Relaxed structures: P63/mmc Zn(0001) on Fm-3m Na2S(110)

10 cells of Zn(0001) on 2 of Na2S(110), with [1-100] along [1-10]; the film is strained by +0.6% and −1.4% in the plane and +1.3% along its normal. The learned potential PET-MAD placed the film on the substrate, for up to three pairs of terminations. DFT then relaxed up to 6 Å on each side of the interface, with the rest of the substrate held and the rest of the film rigid, and the same atoms of each slab alone.

The interface (Na32S16Zn50), relaxed in r2SCAN+rVV10:
98
Lattice="4.5791 0 0 0 12.9517 0 0 0 43.2" pbc="T T F"
Na 0.003 1.747 7.495
S 2.294 3.237 7.523
Na 0.004 4.723 7.501
Na 0.003 8.223 7.495
S 2.294 9.713 7.523
Na 0.004 11.199 7.501
S 0 0.001 9.676
S 0 6.477 9.676
Na 2.29 1.627 9.755
Na 2.289 4.849 9.753
Na 2.29 8.103 9.755
Na 2.289 11.325 9.753
Na 0 1.619 12.024
S 2.29 3.238 12.024
Na 0 4.857 12.024
Na 0 8.095 12.024
S 2.29 9.714 12.024
Na 0 11.333 12.024
S 0 0 14.314
Na 2.29 1.619 14.314
Na 2.29 4.857 14.314
S 0 6.476 14.314
Na 2.29 8.095 14.314
Na 2.29 11.333 14.314
Na 0 1.619 16.603
S 2.29 3.238 16.603
Na 0 4.857 16.603
Na 0 8.095 16.603
S 2.29 9.714 16.603
Na 0 11.333 16.603
S 0 0 18.893
Na 2.29 1.619 18.893
Na 2.29 4.857 18.893
S 0 6.476 18.893
Na 2.29 8.095 18.893
Na 2.29 11.333 18.893
Na 0 8.141 21.108
Na 0 11.287 21.109
Na 0.003 1.643 21.17
S 2.292 3.239 21.247
Na 0.001 4.836 21.169
S 2.29 9.714 21.17
S 4.578 6.546 23.279
S 0.009 12.883 23.278
Na 2.288 8.087 23.451
Na 2.299 11.34 23.456
Na 2.297 1.566 23.586
Na 2.286 4.908 23.588
Zn 0.016 7.085 25.631
Zn 0.019 12.354 25.632
Zn 0.02 9.719 26.217
Zn 0.011 1.923 26.376
Zn 2.297 3.243 26.404
Zn 0.008 4.565 26.377
Zn 2.311 8.41 26.426
Zn 2.312 11.029 26.429
Zn 2.294 0.615 26.494
Zn 2.29 5.872 26.493
Zn 0.751 0.631 28.734
Zn 3.073 1.942 28.747
Zn 0.786 3.242 28.741
Zn 3.072 4.542 28.747
Zn 0.752 5.853 28.738
Zn 3.07 7.141 28.744
Zn 0.761 8.416 28.702
Zn 3.078 9.718 28.69
Zn 0.761 11.019 28.705
Zn 3.07 12.295 28.746
Zn 2.297 0.652 31.025
Zn 0.008 1.947 31.025
Zn 2.297 3.243 31.025
Zn 0.008 4.538 31.025
Zn 2.297 5.833 31.025
Zn 0.008 7.128 31.025
Zn 2.297 8.423 31.025
Zn 0.008 9.718 31.025
Zn 2.297 11.014 31.025
Zn 0.008 12.309 31.025
Zn 0.764 0.652 33.333
Zn 3.053 1.947 33.333
Zn 0.764 3.242 33.333
Zn 3.053 4.538 33.333
Zn 0.764 5.833 33.333
Zn 3.053 7.128 33.333
Zn 0.764 8.423 33.333
Zn 3.053 9.718 33.333
Zn 0.764 11.013 33.333
Zn 3.053 12.309 33.333
Zn 2.283 0.655 35.727
Zn 4.572 1.95 35.727
Zn 2.283 3.245 35.727
Zn 4.572 4.54 35.727
Zn 2.283 5.835 35.727
Zn 4.572 7.131 35.727
Zn 2.283 8.426 35.727
Zn 4.572 9.721 35.727
Zn 2.283 11.016 35.727
Zn 4.572 12.311 35.727

The strained slab of P63/mmc Zn(0001) alone (Zn50), relaxed in r2SCAN+rVV10:
50
Lattice="4.5791 0 0 0 12.9517 0 0 0 22.4" pbc="T T F"
Zn 2.298 0.653 6.515
Zn 0.007 1.95 6.514
Zn 2.297 3.244 6.513
Zn 0.01 4.541 6.513
Zn 2.302 5.835 6.512
Zn 0.013 7.129 6.516
Zn 2.303 8.426 6.503
Zn 0.012 9.719 6.513
Zn 2.3 11.014 6.52
Zn 0.01 12.311 6.516
Zn 0.779 0.651 8.899
Zn 3.068 1.946 8.897
Zn 0.779 3.241 8.898
Zn 3.068 4.536 8.897
Zn 0.778 5.832 8.895
Zn 3.066 7.127 8.897
Zn 0.776 8.421 8.899
Zn 3.066 9.716 8.897
Zn 0.777 11.011 8.896
Zn 3.068 12.307 8.899
Zn 2.308 0.651 11.195
Zn 0.018 1.946 11.195
Zn 2.308 3.241 11.195
Zn 0.018 4.536 11.195
Zn 2.308 5.831 11.195
Zn 0.018 7.127 11.195
Zn 2.308 8.422 11.195
Zn 0.018 9.717 11.195
Zn 2.308 11.012 11.195
Zn 0.018 12.307 11.195
Zn 0.774 0.65 13.503
Zn 3.064 1.946 13.503
Zn 0.774 3.241 13.503
Zn 3.064 4.536 13.503
Zn 0.774 5.831 13.503
Zn 3.064 7.126 13.503
Zn 0.774 8.422 13.503
Zn 3.064 9.717 13.503
Zn 0.774 11.012 13.503
Zn 3.064 12.307 13.503
Zn 2.293 0.653 15.897
Zn 0.003 1.948 15.897
Zn 2.293 3.244 15.897
Zn 0.003 4.539 15.897
Zn 2.293 5.834 15.897
Zn 0.003 7.129 15.897
Zn 2.293 8.424 15.897
Zn 0.003 9.719 15.897
Zn 2.293 11.014 15.897
Zn 0.003 12.31 15.897
